Relaxed structures from a DFT study of these cases:
- benzenethiol adsorbed on bare Mo(110)
- the reaction PhSH → S* + C6H5* + H* (in which further bonds part too; PhSH = benzenethiol) on bare Mo(110)
- the reaction PhSH → SPh* + H* (by S-H scission; PhSH = benzenethiol) on bare Mo(110)

They can include metastable forms and reference structures, such as a clean host or a free molecule. Learned potentials proposed many of the starting structures, and made any amorphous part.

A slab (C6H6Mo64S), relaxed in r2SCAN+rVV10 with the first 32 atoms held:
77
Lattice="10.8912 0 0 -3.6304 10.2683 0 0 0 27.5" pbc="T T F"
Mo 0.908 1.284 6
Mo 3.63 1.284 6
Mo 6.353 1.284 6
Mo 9.076 1.284 6
Mo 0 3.851 6
Mo 2.723 3.851 6
Mo 5.446 3.851 6
Mo 8.168 3.851 6
Mo -0.908 6.418 6
Mo 1.815 6.418 6
Mo 4.538 6.418 6
Mo 7.261 6.418 6
Mo -1.815 8.985 6
Mo 0.908 8.985 6
Mo 3.63 8.985 6
Mo 6.353 8.985 6
Mo 0 0 8.223
Mo 2.723 0 8.223
Mo 5.446 0 8.223
Mo 8.168 0 8.223
Mo -0.908 2.567 8.223
Mo 1.815 2.567 8.223
Mo 4.538 2.567 8.223
Mo 7.261 2.567 8.223
Mo -1.815 5.134 8.223
Mo 0.908 5.134 8.223
Mo 3.63 5.134 8.223
Mo 6.353 5.134 8.223
Mo -2.723 7.701 8.223
Mo 0 7.701 8.223
Mo 2.723 7.701 8.223
Mo 5.446 7.701 8.223
Mo 9.082 1.276 10.444
Mo 5.425 3.841 10.449
Mo 8.165 3.848 10.45
Mo -0.909 6.434 10.439
Mo 1.818 6.417 10.439
Mo 7.291 6.427 10.437
Mo -1.806 8.997 10.444
Mo 3.629 8.992 10.442
Mo 0.912 1.279 10.455
Mo 3.631 1.264 10.453
Mo 6.35 1.285 10.47
Mo 2.727 3.837 10.46
Mo -0.012 3.861 10.453
Mo 4.547 6.423 10.453
Mo 0.909 8.984 10.464
Mo 6.369 8.983 10.466
Mo 2.729 0 12.588
Mo 5.453 0.016 12.599
Mo -0.87 2.531 12.577
Mo 7.346 2.538 12.594
Mo 1.816 2.553 12.582
Mo 0.904 5.126 12.581
Mo 6.379 5.13 12.567
Mo 3.532 5.168 12.631
Mo 0.014 7.69 12.574
Mo 2.731 7.698 12.595
Mo 5.369 7.707 12.594
Mo 4.545 10.26 12.601
Mo 7.255 10.257 12.589
Mo 4.58 2.585 12.661
Mo -1.761 5.12 12.744
Mo 8.172 7.663 12.687
S 4.669 4.232 14.56
C 6.276 6.542 14.576
C 7.447 4.359 14.651
C 6.214 5.099 14.751
H 5.352 7.096 14.822
C 7.534 7.242 14.839
H 7.405 3.29 14.906
C 8.72 5.03 14.902
C -2.155 6.473 14.919
H -1.272 6.949 15.331
H -1.391 4.49 15.424
H 7.493 8.196 15.352
H 4.143 4.203 15.84

A slab (C6H6Mo64S), relaxed in r2SCAN+rVV10 with the first 32 atoms held:
77
Lattice="10.8912 0 0 -3.6304 10.2683 0 0 0 27.5" pbc="T T F"
Mo 0.908 1.284 6
Mo 3.63 1.284 6
Mo 6.353 1.284 6
Mo 9.076 1.284 6
Mo 0 3.851 6
Mo 2.723 3.851 6
Mo 5.446 3.851 6
Mo 8.168 3.851 6
Mo -0.908 6.418 6
Mo 1.815 6.418 6
Mo 4.538 6.418 6
Mo 7.261 6.418 6
Mo -1.815 8.985 6
Mo 0.908 8.985 6
Mo 3.63 8.985 6
Mo 6.353 8.985 6
Mo 0 0 8.223
Mo 2.723 0 8.223
Mo 5.446 0 8.223
Mo 8.168 0 8.223
Mo -0.908 2.567 8.223
Mo 1.815 2.567 8.223
Mo 4.538 2.567 8.223
Mo 7.261 2.567 8.223
Mo -1.815 5.134 8.223
Mo 0.908 5.134 8.223
Mo 3.63 5.134 8.223
Mo 6.353 5.134 8.223
Mo -2.723 7.701 8.223
Mo 0 7.701 8.223
Mo 2.723 7.701 8.223
Mo 5.446 7.701 8.223
Mo 3.612 1.274 10.435
Mo 6.34 1.262 10.438
Mo 9.08 1.281 10.426
Mo 0.005 3.859 10.434
Mo 8.184 3.87 10.438
Mo 7.263 6.437 10.435
Mo 3.624 8.978 10.434
Mo 0.899 1.288 10.468
Mo 2.725 3.845 10.463
Mo 5.454 3.845 10.454
Mo -0.91 6.424 10.468
Mo 1.812 6.419 10.462
Mo 4.544 6.418 10.463
Mo -1.818 8.986 10.457
Mo 0.901 8.985 10.468
Mo 6.346 8.992 10.468
Mo 2.717 0.016 12.593
Mo 5.44 0.005 12.578
Mo 7.29 2.547 12.565
Mo 1.825 2.589 12.593
Mo 4.527 2.627 12.648
Mo 0.91 5.14 12.589
Mo 6.294 5.124 12.649
Mo 9.07 5.138 12.578
Mo 3.575 5.173 12.606
Mo -0.014 7.711 12.598
Mo 2.717 7.697 12.589
Mo 5.428 7.684 12.592
Mo 8.151 7.701 12.593
Mo -3.592 10.24 12.616
Mo -0.9 2.563 12.678
Mo 4.545 10.262 12.679
S 5.86 3.557 14.55
C 9.647 0.876 14.65
C 7.183 1.085 14.741
C 8.63 3.13 14.744
C 7.306 2.533 14.758
C 8.345 0.258 14.868
C 9.797 2.31 14.867
H 10.51 0.266 14.958
H 6.219 0.667 15.038
H 8.703 4.179 15.04
H -0.215 2.698 15.366
H 4.64 9.568 15.366
H 5.459 3.84 15.857

A slab (C6H6Mo64S), relaxed in r2SCAN+rVV10 with the first 32 atoms held:
77
Lattice="10.8912 0 0 -3.6304 10.2683 0 0 0 27.5" pbc="T T F"
Mo 0.908 1.284 6
Mo 3.63 1.284 6
Mo 6.353 1.284 6
Mo 9.076 1.284 6
Mo 0 3.851 6
Mo 2.723 3.851 6
Mo 5.446 3.851 6
Mo 8.168 3.851 6
Mo -0.908 6.418 6
Mo 1.815 6.418 6
Mo 4.538 6.418 6
Mo 7.261 6.418 6
Mo -1.815 8.985 6
Mo 0.908 8.985 6
Mo 3.63 8.985 6
Mo 6.353 8.985 6
Mo 0 0 8.223
Mo 2.723 0 8.223
Mo 5.446 0 8.223
Mo 8.168 0 8.223
Mo -0.908 2.567 8.223
Mo 1.815 2.567 8.223
Mo 4.538 2.567 8.223
Mo 7.261 2.567 8.223
Mo -1.815 5.134 8.223
Mo 0.908 5.134 8.223
Mo 3.63 5.134 8.223
Mo 6.353 5.134 8.223
Mo -2.723 7.701 8.223
Mo 0 7.701 8.223
Mo 2.723 7.701 8.223
Mo 5.446 7.701 8.223
Mo 0.918 1.294 10.444
Mo 6.351 1.285 10.44
Mo 8.177 3.841 10.439
Mo -1.82 9.003 10.444
Mo 0.904 8.987 10.43
Mo 6.375 8.986 10.442
Mo 3.63 1.272 10.455
Mo 9.092 1.278 10.46
Mo 0.008 3.849 10.454
Mo 2.73 3.837 10.461
Mo 5.446 3.848 10.469
Mo -0.916 6.429 10.454
Mo 1.822 6.403 10.456
Mo 4.515 6.401 10.453
Mo 7.258 6.416 10.451
Mo 3.635 8.983 10.458
Mo 2.746 0.004 12.569
Mo 5.461 0.013 12.591
Mo 8.108 0.024 12.589
Mo 7.306 2.535 12.595
Mo -0.897 2.56 12.591
Mo 1.819 2.585 12.583
Mo 4.56 2.567 12.613
Mo -1.781 5.101 12.576
Mo 0.921 5.131 12.589
Mo 6.453 5.083 12.594
Mo 0.018 7.695 12.566
Mo 5.483 7.681 12.613
Mo 2.645 7.759 12.612
Mo 3.65 5.156 12.692
Mo -2.676 7.677 12.734
Mo 7.265 10.228 12.691
H 4.965 4.164 13.692
S 3.783 6.91 14.578
C 5.468 9.185 14.573
C 6.589 6.982 14.726
C 5.38 7.744 14.752
H 4.548 9.748 14.817
C 7.879 7.632 14.912
C -2.97 9.076 14.916
C 6.732 9.863 14.859
H 6.527 5.922 14.989
H -2.07 9.54 15.306
H 10.339 0.552 15.365
H -2.224 7.089 15.421

A slab (C6H6Mo64S), relaxed in r2SCAN+rVV10 with the first 32 atoms held:
77
Lattice="10.8912 0 0 -3.6304 10.2683 0 0 0 27.5" pbc="T T F"
Mo 0.908 1.284 6
Mo 3.63 1.284 6
Mo 6.353 1.284 6
Mo 9.076 1.284 6
Mo 0 3.851 6
Mo 2.723 3.851 6
Mo 5.446 3.851 6
Mo 8.168 3.851 6
Mo -0.908 6.418 6
Mo 1.815 6.418 6
Mo 4.538 6.418 6
Mo 7.261 6.418 6
Mo -1.815 8.985 6
Mo 0.908 8.985 6
Mo 3.63 8.985 6
Mo 6.353 8.985 6
Mo 0 0 8.223
Mo 2.723 0 8.223
Mo 5.446 0 8.223
Mo 8.168 0 8.223
Mo -0.908 2.567 8.223
Mo 1.815 2.567 8.223
Mo 4.538 2.567 8.223
Mo 7.261 2.567 8.223
Mo -1.815 5.134 8.223
Mo 0.908 5.134 8.223
Mo 3.63 5.134 8.223
Mo 6.353 5.134 8.223
Mo -2.723 7.701 8.223
Mo 0 7.701 8.223
Mo 2.723 7.701 8.223
Mo 5.446 7.701 8.223
Mo 0.908 1.282 10.434
Mo 3.623 1.286 10.45
Mo -0.023 3.846 10.448
Mo 8.162 3.846 10.449
Mo -0.915 6.412 10.429
Mo 0.922 8.988 10.449
Mo 3.652 9.012 10.431
Mo 6.349 1.287 10.467
Mo 9.09 1.286 10.463
Mo 2.725 3.853 10.451
Mo 5.431 3.859 10.464
Mo 1.819 6.428 10.451
Mo 4.525 6.422 10.453
Mo 7.27 6.403 10.459
Mo -1.81 8.979 10.453
Mo 6.367 8.973 10.45
Mo 2.713 0.039 12.56
Mo 5.433 0.018 12.584
Mo 1.811 2.532 12.57
Mo 9.978 2.511 12.558
Mo 4.529 2.565 12.593
Mo 7.242 2.562 12.579
Mo 0.913 5.133 12.592
Mo 6.302 5.128 12.568
Mo 2.776 7.705 12.642
Mo 5.473 7.664 12.576
Mo 7.253 10.249 12.587
Mo 4.544 10.258 12.608
Mo 3.601 5.109 12.684
Mo 9.086 5.102 12.716
Mo -0.02 7.739 12.658
Mo 8.164 7.691 12.663
H 3.083 9.386 13.707
S 2.47 6.227 14.63
C 0.644 6.282 14.59
C -0.19 5.095 14.754
C -2.204 6.54 14.791
C 0.073 7.593 14.838
C -1.357 7.72 14.797
C -1.606 5.239 14.939
H 0.27 4.184 15.123
H 7.676 6.648 15.171
H -1.774 8.64 15.193
H 0.677 8.357 15.31
H 8.738 4.457 15.449

A slab (C6H6Mo64S), relaxed in r2SCAN+rVV10 with the first 32 atoms held:
77
Lattice="10.8912 0 0 -3.6304 10.2683 0 0 0 27.5" pbc="T T F"
Mo 0.908 1.284 6
Mo 3.63 1.284 6
Mo 6.353 1.284 6
Mo 9.076 1.284 6
Mo 0 3.851 6
Mo 2.723 3.851 6
Mo 5.446 3.851 6
Mo 8.168 3.851 6
Mo -0.908 6.418 6
Mo 1.815 6.418 6
Mo 4.538 6.418 6
Mo 7.261 6.418 6
Mo -1.815 8.985 6
Mo 0.908 8.985 6
Mo 3.63 8.985 6
Mo 6.353 8.985 6
Mo 0 0 8.223
Mo 2.723 0 8.223
Mo 5.446 0 8.223
Mo 8.168 0 8.223
Mo -0.908 2.567 8.223
Mo 1.815 2.567 8.223
Mo 4.538 2.567 8.223
Mo 7.261 2.567 8.223
Mo -1.815 5.134 8.223
Mo 0.908 5.134 8.223
Mo 3.63 5.134 8.223
Mo 6.353 5.134 8.223
Mo -2.723 7.701 8.223
Mo 0 7.701 8.223
Mo 2.723 7.701 8.223
Mo 5.446 7.701 8.223
Mo 0.921 1.28 10.443
Mo 6.35 1.284 10.447
Mo 8.168 3.853 10.446
Mo 1.815 6.417 10.444
Mo 7.252 6.408 10.44
Mo -1.825 8.986 10.436
Mo 3.627 8.987 10.447
Mo 6.354 8.969 10.448
Mo 3.62 1.303 10.452
Mo 9.09 1.276 10.462
Mo 0.01 3.844 10.452
Mo 5.448 3.85 10.465
Mo 2.727 3.864 10.451
Mo -0.918 6.423 10.455
Mo 4.534 6.423 10.468
Mo 0.896 8.992 10.458
Mo 5.457 0.009 12.58
Mo 8.134 0.013 12.577
Mo 4.554 2.567 12.573
Mo 7.254 2.574 12.601
Mo 9.951 2.591 12.572
Mo -1.811 5.123 12.577
Mo 3.633 5.148 12.586
Mo 6.361 5.128 12.578
Mo 0.899 5.159 12.579
Mo 0.057 7.668 12.601
Mo 2.711 7.712 12.592
Mo 5.429 7.713 12.589
Mo 10.845 0.008 12.713
Mo 1.802 2.588 12.661
Mo 8.157 7.709 12.665
Mo -0.923 10.244 12.661
C -1.127 8.532 14.593
C 1.465 0.475 14.83
C -2.412 7.893 14.846
C 7.311 8.713 14.829
C -0.97 9.962 14.849
H -0.245 7.922 14.862
C -3.491 10.162 14.9
S 1.547 2.236 15.118
H 6.375 8.276 15.172
H 3.559 0.067 15.326
H 8.443 6.912 15.305
H 10.252 0.439 15.421
H 2.773 2.227 15.704

A slab (C6H6Mo64S), relaxed in r2SCAN+rVV10 with the first 32 atoms held:
77
Lattice="10.8912 0 0 -3.6304 10.2683 0 0 0 27.5" pbc="T T F"
Mo 0.908 1.284 6
Mo 3.63 1.284 6
Mo 6.353 1.284 6
Mo 9.076 1.284 6
Mo 0 3.851 6
Mo 2.723 3.851 6
Mo 5.446 3.851 6
Mo 8.168 3.851 6
Mo -0.908 6.418 6
Mo 1.815 6.418 6
Mo 4.538 6.418 6
Mo 7.261 6.418 6
Mo -1.815 8.985 6
Mo 0.908 8.985 6
Mo 3.63 8.985 6
Mo 6.353 8.985 6
Mo 0 0 8.223
Mo 2.723 0 8.223
Mo 5.446 0 8.223
Mo 8.168 0 8.223
Mo -0.908 2.567 8.223
Mo 1.815 2.567 8.223
Mo 4.538 2.567 8.223
Mo 7.261 2.567 8.223
Mo -1.815 5.134 8.223
Mo 0.908 5.134 8.223
Mo 3.63 5.134 8.223
Mo 6.353 5.134 8.223
Mo -2.723 7.701 8.223
Mo 0 7.701 8.223
Mo 2.723 7.701 8.223
Mo 5.446 7.701 8.223
Mo 0.905 1.282 10.449
Mo 6.352 1.274 10.43
Mo 2.703 3.846 10.437
Mo 8.165 3.85 10.433
Mo -0.905 6.427 10.43
Mo 6.353 9.005 10.436
Mo 3.63 1.283 10.469
Mo 9.068 1.291 10.463
Mo 5.437 3.838 10.457
Mo -0.013 3.855 10.458
Mo 1.817 6.415 10.461
Mo 4.543 6.414 10.465
Mo 7.27 6.43 10.456
Mo -1.818 8.99 10.465
Mo 0.905 8.988 10.457
Mo 3.634 8.986 10.459
Mo 2.721 0.002 12.594
Mo 10.879 0.014 12.586
Mo -0.857 2.547 12.606
Mo 4.548 2.526 12.58
Mo 1.791 2.594 12.606
Mo 6.36 5.131 12.624
Mo 0.902 5.176 12.578
Mo -2.718 7.72 12.577
Mo -0.002 7.712 12.588
Mo 2.666 7.738 12.604
Mo 5.408 7.734 12.63
Mo 4.534 10.246 12.587
Mo 1.812 10.264 12.588
Mo 7.253 2.559 12.681
Mo -1.807 5.144 12.671
Mo 3.577 5.159 12.676
H 3.256 3.454 13.683
S 5.033 6.114 14.512
C 8.813 3.434 14.615
C 6.361 3.63 14.809
C 6.495 5.065 14.772
C 7.803 5.679 14.776
C 7.522 2.805 14.876
H 9.688 2.82 14.89
C 8.971 4.864 14.867
H 5.402 3.218 15.119
H 7.864 6.727 15.077
H 7.473 1.842 15.37
H -1.032 5.24 15.359

A slab (C6H6Mo64S), relaxed in r2SCAN+rVV10 with the first 32 atoms held:
77
Lattice="10.8912 0 0 -3.6304 10.2683 0 0 0 27.5" pbc="T T F"
Mo 0.908 1.284 6
Mo 3.63 1.284 6
Mo 6.353 1.284 6
Mo 9.076 1.284 6
Mo 0 3.851 6
Mo 2.723 3.851 6
Mo 5.446 3.851 6
Mo 8.168 3.851 6
Mo -0.908 6.418 6
Mo 1.815 6.418 6
Mo 4.538 6.418 6
Mo 7.261 6.418 6
Mo -1.815 8.985 6
Mo 0.908 8.985 6
Mo 3.63 8.985 6
Mo 6.353 8.985 6
Mo 0 0 8.223
Mo 2.723 0 8.223
Mo 5.446 0 8.223
Mo 8.168 0 8.223
Mo -0.908 2.567 8.223
Mo 1.815 2.567 8.223
Mo 4.538 2.567 8.223
Mo 7.261 2.567 8.223
Mo -1.815 5.134 8.223
Mo 0.908 5.134 8.223
Mo 3.63 5.134 8.223
Mo 6.353 5.134 8.223
Mo -2.723 7.701 8.223
Mo 0 7.701 8.223
Mo 2.723 7.701 8.223
Mo 5.446 7.701 8.223
Mo 9.081 1.288 10.432
Mo 5.447 3.868 10.438
Mo 1.807 6.411 10.43
Mo -1.833 8.978 10.438
Mo 3.627 8.986 10.431
Mo 0.909 1.28 10.459
Mo 3.639 1.274 10.46
Mo 6.362 1.291 10.452
Mo -0.005 3.854 10.458
Mo 2.723 3.855 10.459
Mo 8.168 3.852 10.465
Mo -0.912 6.419 10.465
Mo 4.529 6.424 10.463
Mo 7.269 6.416 10.45
Mo 0.901 8.974 10.458
Mo 6.347 8.988 10.461
Mo 0.025 0.011 12.587
Mo 2.687 0.027 12.635
Mo 5.457 0.006 12.635
Mo -0.899 2.567 12.589
Mo 1.759 2.609 12.597
Mo 7.3 2.56 12.569
Mo 0.905 5.125 12.585
Mo 3.601 5.125 12.598
Mo 6.351 5.121 12.61
Mo 9.056 5.134 12.601
Mo -0.015 7.685 12.578
Mo 5.485 7.673 12.591
Mo 8.158 7.705 12.588
Mo 4.517 2.59 12.662
Mo 2.716 7.683 12.67
Mo 4.55 10.265 12.677
H 4.882 4.251 13.735
S 4.107 0.923 14.522
C 4.262 8.529 14.614
C 6.882 0.502 14.799
C 1.807 8.72 14.784
C 1.946 10.158 14.782
C 2.971 7.895 14.861
H 5.138 7.912 14.882
C 4.422 9.956 14.872
H 6.944 1.548 15.102
H 0.845 8.311 15.095
H 8.943 0.06 15.363
H 2.923 6.934 15.359

A slab (C6H6Mo64S), relaxed in r2SCAN+rVV10 with the first 32 atoms held:
77
Lattice="10.8912 0 0 -3.6304 10.2683 0 0 0 27.5" pbc="T T F"
Mo 0.908 1.284 6
Mo 3.63 1.284 6
Mo 6.353 1.284 6
Mo 9.076 1.284 6
Mo 0 3.851 6
Mo 2.723 3.851 6
Mo 5.446 3.851 6
Mo 8.168 3.851 6
Mo -0.908 6.418 6
Mo 1.815 6.418 6
Mo 4.538 6.418 6
Mo 7.261 6.418 6
Mo -1.815 8.985 6
Mo 0.908 8.985 6
Mo 3.63 8.985 6
Mo 6.353 8.985 6
Mo 0 0 8.223
Mo 2.723 0 8.223
Mo 5.446 0 8.223
Mo 8.168 0 8.223
Mo -0.908 2.567 8.223
Mo 1.815 2.567 8.223
Mo 4.538 2.567 8.223
Mo 7.261 2.567 8.223
Mo -1.815 5.134 8.223
Mo 0.908 5.134 8.223
Mo 3.63 5.134 8.223
Mo 6.353 5.134 8.223
Mo -2.723 7.701 8.223
Mo 0 7.701 8.223
Mo 2.723 7.701 8.223
Mo 5.446 7.701 8.223
Mo 0.882 1.262 10.409
Mo 9.069 1.285 10.449
Mo 5.397 3.838 10.427
Mo 8.138 3.848 10.435
Mo 4.563 6.437 10.431
Mo -1.798 8.982 10.431
Mo 3.615 1.284 10.476
Mo 6.333 1.29 10.471
Mo -0.005 3.865 10.471
Mo 2.713 3.855 10.458
Mo -0.892 6.434 10.464
Mo 1.828 6.413 10.471
Mo 7.28 6.395 10.454
Mo 0.929 8.984 10.451
Mo 3.626 8.985 10.455
Mo 6.376 8.966 10.476
Mo 2.713 0.025 12.539
Mo 0.027 0.011 12.584
Mo 5.449 0.02 12.591
Mo 8.172 0.021 12.621
Mo 1.758 2.501 12.597
Mo 9.939 2.548 12.593
Mo 7.2 2.598 12.556
Mo 6.335 5.099 12.629
Mo 3.675 5.226 12.608
Mo 0.062 7.705 12.603
Mo 2.731 7.729 12.601
Mo 5.442 7.75 12.599
Mo 4.51 2.584 12.656
Mo -1.744 5.1 12.673
Mo 0.916 5.106 12.692
Mo -2.686 7.762 12.744
H 9.639 0.876 13.73
S 2.653 3.902 14.316
C 7.501 5.767 14.262
C 7.204 7.151 14.668
C -1.267 7.453 14.662
C 8.722 5.167 14.816
C -1.016 5.996 14.82
H -0.433 8.11 14.946
H 6.187 7.429 14.98
C -2.581 7.987 14.979
H 8.702 4.198 15.3
H -0.112 5.684 15.342
H -2.694 8.961 15.441
